Relaxed structures: Fm-3m RbH(100) on I4/mmm K2HgO2(001)

8 cells of RbH(100) on 9 of K2HgO2(001), with [010] along [010]; the film is strained by −3.0% and −3.0% in the plane and +0.5% along its normal. The learned potential PET-MAD placed the film on the substrate, for up to three pairs of terminations. DFT then relaxed up to 6 Å on each side of the interface, with the rest of the substrate held and the rest of the film rigid, and the same atoms of each slab alone.

The interface (56 H, 27 Hg, 54 K, 54 O and 56 Rb atoms), relaxed in r2SCAN+rVV10:
247
Lattice="11.5679 0 0 0 11.5679 0 0 0 53.76" pbc="T T F"
K 1.935 1.931 7.149
K 5.791 1.931 7.149
K 9.646 1.931 7.149
K 1.935 5.787 7.149
K 5.791 5.787 7.149
K 9.646 5.787 7.149
K 1.935 9.643 7.149
K 5.791 9.643 7.149
K 9.646 9.643 7.149
O 0.008 0.003 7.57
O 3.864 0.003 7.57
O 7.72 0.003 7.57
O 0.008 3.859 7.57
O 3.864 3.859 7.57
O 7.72 3.859 7.57
O 0.008 7.715 7.57
O 3.864 7.715 7.57
O 7.72 7.715 7.57
Hg 0.004 0.003 9.544
Hg 3.86 0.003 9.544
Hg 7.716 0.003 9.544
Hg 0.004 3.859 9.544
Hg 3.86 3.859 9.544
Hg 7.716 3.859 9.544
Hg 0.004 7.715 9.544
Hg 3.86 7.715 9.544
Hg 7.716 7.715 9.544
O 3.851 -0.001 11.515
O 7.707 -0.001 11.515
O 11.563 -0.001 11.515
O 3.851 3.855 11.515
O 7.707 3.855 11.515
O 11.563 3.855 11.515
O 3.851 7.711 11.515
O 7.707 7.711 11.515
O 11.563 7.711 11.515
K 1.928 1.928 11.9
K 5.784 1.928 11.9
K 9.64 1.928 11.9
K 1.928 5.784 11.9
K 5.784 5.784 11.9
K 9.64 5.784 11.9
K 1.928 9.64 11.9
K 5.784 9.64 11.9
K 9.64 9.64 11.9
K 0 0 14.14
K 3.856 0 14.14
K 7.712 0 14.14
K 0 3.856 14.14
K 3.856 3.856 14.14
K 7.712 3.856 14.14
K 0 7.712 14.14
K 3.856 7.712 14.14
K 7.712 7.712 14.14
O 1.928 1.928 14.531
O 5.784 1.928 14.531
O 9.64 1.928 14.531
O 1.928 5.784 14.531
O 5.784 5.784 14.531
O 9.64 5.784 14.531
O 1.928 9.64 14.531
O 5.784 9.64 14.531
O 9.64 9.64 14.531
Hg 1.928 1.928 16.517
Hg 5.784 1.928 16.517
Hg 9.64 1.928 16.517
Hg 1.928 5.784 16.517
Hg 5.784 5.784 16.517
Hg 9.64 5.784 16.517
Hg 1.928 9.64 16.517
Hg 5.784 9.64 16.517
Hg 9.64 9.64 16.517
O 1.928 1.928 18.503
O 5.784 1.928 18.503
O 9.64 1.928 18.503
O 1.928 5.784 18.503
O 5.784 5.784 18.503
O 9.64 5.784 18.503
O 1.928 9.64 18.503
O 5.784 9.64 18.503
O 9.64 9.64 18.503
K 0 0 18.894
K 3.856 0 18.894
K 7.712 0 18.894
K 0 3.856 18.894
K 3.856 3.856 18.894
K 7.712 3.856 18.894
K 0 7.712 18.894
K 3.856 7.712 18.894
K 7.712 7.712 18.894
K 1.928 1.928 21.134
K 5.784 1.928 21.134
K 9.64 1.928 21.134
K 1.928 5.784 21.134
K 5.784 5.784 21.134
K 9.64 5.784 21.134
K 1.928 9.64 21.134
K 5.784 9.64 21.134
K 9.64 9.64 21.134
O 3.859 0.005 21.506
O 7.709 0 21.535
O 3.858 3.851 21.517
O 7.71 3.856 21.527
O 3.852 7.713 21.531
O 7.719 7.712 21.525
O 11.565 7.712 21.501
O 0.003 11.564 21.547
O 0.001 3.862 21.551
Hg 3.868 0.031 23.474
Hg 3.863 3.808 23.484
Hg 0.01 3.901 23.515
Hg 7.688 3.862 23.493
Hg 3.832 7.719 23.49
Hg 7.768 7.711 23.491
Hg 11.547 7.705 23.471
Hg 0.014 11.532 23.51
Hg 7.675 11.562 23.501
O 3.862 0.022 25.435
O 3.859 3.806 25.448
O 11.556 7.704 25.428
O 0.009 3.904 25.488
O 7.684 3.865 25.46
O 3.832 7.717 25.467
O 7.768 7.71 25.458
O 0.012 11.529 25.485
O 7.671 11.558 25.47
K 9.666 1.92 25.681
K 5.757 5.846 25.731
K 1.831 1.923 25.829
K 2.006 5.776 25.812
K 1.97 9.637 25.805
K 5.773 9.553 25.776
K 5.82 1.932 25.904
K 9.613 5.728 25.881
K 9.62 9.712 25.864
Rb 3.445 7.846 28.49
Rb 0.461 10.818 28.538
Rb 0.443 4.871 28.567
Rb 9.133 7.822 28.649
H 0.557 2.055 28.69
Rb 3.486 2.102 28.695
H 3.389 4.999 28.699
H 9.204 4.959 28.748
H 6.268 7.862 28.674
H 3.395 10.724 28.726
H 9.217 10.714 28.724
Rb 6.377 10.838 28.718
H 6.32 2.068 28.779
Rb 6.373 4.875 28.776
H 0.529 7.853 28.753
Rb 9.174 2.07 28.915
H 3.436 2.081 31.64
H 0.509 4.933 31.636
Rb 3.39 5 31.645
H 9.175 7.845 31.64
Rb 0.546 7.857 31.617
Rb 3.395 10.718 31.635
H 0.511 10.767 31.649
H 6.33 10.764 31.644
Rb 0.563 2.061 31.685
H 9.198 2.068 31.704
H 6.323 4.946 31.656
Rb 9.227 4.994 31.726
H 3.428 7.853 31.676
Rb 6.279 7.863 31.651
Rb 9.229 10.706 31.703
Rb 6.29 2.064 31.759
H 0.528 2.071 34.658
Rb 3.42 2.071 34.658
H 6.312 2.071 34.658
Rb 9.204 2.071 34.658
Rb 0.528 4.963 34.658
H 3.42 4.963 34.658
Rb 6.312 4.963 34.658
H 9.204 4.963 34.658
H 0.528 7.855 34.658
Rb 3.42 7.855 34.658
H 6.312 7.855 34.658
Rb 9.204 7.855 34.658
Rb 0.528 10.747 34.658
H 3.42 10.747 34.658
Rb 6.312 10.747 34.658
H 9.204 10.747 34.658
Rb 0.528 2.071 37.655
H 3.42 2.071 37.655
Rb 6.312 2.071 37.655
H 9.204 2.071 37.655
H 0.528 4.963 37.655
Rb 3.42 4.963 37.655
H 6.312 4.963 37.655
Rb 9.204 4.963 37.655
Rb 0.528 7.855 37.655
H 3.42 7.855 37.655
Rb 6.312 7.855 37.655
H 9.204 7.855 37.655
H 0.528 10.747 37.655
Rb 3.42 10.747 37.655
H 6.312 10.747 37.655
Rb 9.204 10.747 37.655
H 0.528 2.071 40.651
Rb 3.42 2.071 40.651
H 6.312 2.071 40.651
Rb 9.204 2.071 40.651
Rb 0.528 4.963 40.651
H 3.42 4.963 40.651
Rb 6.312 4.963 40.651
H 9.204 4.963 40.651
H 0.528 7.855 40.651
Rb 3.42 7.855 40.651
H 6.312 7.855 40.651
Rb 9.204 7.855 40.651
Rb 0.528 10.747 40.651
H 3.42 10.747 40.651
Rb 6.312 10.747 40.651
H 9.204 10.747 40.651
Rb 0.539 2.079 43.646
Rb 6.323 2.079 43.646
Rb 3.431 4.971 43.646
Rb 9.215 4.971 43.646
Rb 0.539 7.863 43.646
Rb 6.323 7.863 43.646
Rb 3.431 10.755 43.646
Rb 9.215 10.755 43.646
H 3.421 2.072 43.66
H 9.204 2.072 43.66
H 0.529 4.964 43.66
H 6.313 4.964 43.66
H 3.421 7.856 43.66
H 9.204 7.856 43.66
H 0.529 10.748 43.66
H 6.313 10.748 43.66
H 0.522 2.063 46.562
Rb 3.419 2.068 46.645
H 6.306 2.063 46.562
Rb 9.203 2.068 46.645
Rb 0.527 4.96 46.645
H 3.414 4.955 46.562
Rb 6.311 4.96 46.645
H 9.198 4.955 46.562
H 0.522 7.847 46.562
H 6.306 7.847 46.562
Rb 3.419 7.852 46.645
Rb 9.203 7.852 46.645
Rb 0.527 10.744 46.645
H 3.414 10.739 46.562
Rb 6.311 10.744 46.645
H 9.198 10.739 46.562

The strained slab of Fm-3m RbH(100) alone (56 H and 56 Rb atoms), relaxed in r2SCAN+rVV10:
112
Lattice="11.5679 0 0 0 11.5679 0 0 0 32" pbc="T T F"
Rb 3.401 2.059 7.007
Rb 9.187 2.06 7.03
Rb 6.293 4.946 7.029
Rb 0.508 4.954 7.024
Rb 3.401 7.845 7.033
Rb 9.188 7.838 7.035
Rb 0.507 10.743 7.006
Rb 6.3 10.73 6.999
H 0.504 2.058 7.105
H 6.286 2.051 7.101
H 3.392 4.938 7.116
H 9.179 4.944 7.122
H 0.504 7.847 7.115
H 6.289 7.838 7.109
H 3.394 10.724 7.108
H 9.179 10.732 7.111
Rb 0.526 2.074 10.029
H 3.413 2.069 10.011
Rb 6.306 2.068 10.025
H 9.197 2.068 10.021
H 0.514 4.963 10.016
Rb 3.41 4.971 10.046
H 6.299 4.959 10.012
Rb 0.525 7.854 10.039
H 3.41 7.855 10.02
Rb 6.305 7.859 10.037
H 9.19 7.852 10.021
H 0.515 10.747 10.017
H 6.301 10.744 10.004
Rb 9.198 10.745 10.039
Rb 3.415 10.753 10.031
Rb 9.194 4.962 10.05
H 0.531 2.072 13.014
Rb 3.423 2.072 13.014
H 6.315 2.072 13.014
Rb 9.207 2.072 13.014
Rb 0.531 4.964 13.014
H 3.423 4.964 13.014
Rb 6.315 4.964 13.014
H 9.207 4.964 13.014
H 0.531 7.856 13.014
Rb 3.423 7.856 13.014
H 6.315 7.856 13.014
Rb 9.207 7.856 13.014
Rb 0.531 10.748 13.014
H 3.423 10.748 13.014
Rb 6.315 10.748 13.014
H 9.207 10.748 13.014
Rb 0.531 2.072 16.01
H 3.423 2.072 16.01
Rb 6.315 2.072 16.01
H 9.207 2.072 16.01
H 0.531 4.964 16.01
Rb 3.423 4.964 16.01
H 6.315 4.964 16.01
Rb 9.207 4.964 16.01
Rb 0.531 7.856 16.01
H 3.423 7.856 16.01
Rb 6.315 7.856 16.01
H 9.207 7.856 16.01
H 0.531 10.748 16.01
Rb 3.423 10.748 16.01
H 6.315 10.748 16.01
Rb 9.207 10.748 16.01
H 0.531 2.072 19.007
Rb 3.423 2.072 19.007
H 6.315 2.072 19.007
Rb 9.207 2.072 19.007
Rb 0.531 4.964 19.007
H 3.423 4.964 19.007
Rb 6.315 4.964 19.007
H 9.207 4.964 19.007
H 0.531 7.856 19.007
Rb 3.423 7.856 19.007
H 6.315 7.856 19.007
Rb 9.207 7.856 19.007
Rb 0.531 10.748 19.007
H 3.423 10.748 19.007
Rb 6.315 10.748 19.007
H 9.207 10.748 19.007
Rb 0.542 2.08 22.002
H 3.424 2.073 22.015
Rb 6.326 2.08 22.002
H 9.208 2.073 22.015
H 0.532 4.965 22.015
Rb 3.434 4.972 22.002
H 6.316 4.965 22.015
Rb 9.218 4.972 22.002
Rb 0.542 7.864 22.002
H 3.424 7.857 22.015
Rb 6.326 7.864 22.002
H 9.208 7.857 22.015
H 0.532 10.749 22.015
H 6.316 10.749 22.015
Rb 3.434 10.756 22.002
Rb 9.218 10.756 22.002
H 0.525 2.064 24.918
H 6.309 2.064 24.918
H 3.417 4.957 24.918
H 9.201 4.957 24.918
H 0.525 7.848 24.918
H 6.309 7.848 24.918
H 3.417 10.74 24.918
H 9.201 10.74 24.918
Rb 3.422 2.07 25.001
Rb 9.206 2.07 25.001
Rb 0.53 4.962 25.001
Rb 6.314 4.962 25.001
Rb 3.422 7.853 25.001
Rb 9.206 7.853 25.001
Rb 0.53 10.745 25.001
Rb 6.314 10.745 25.001
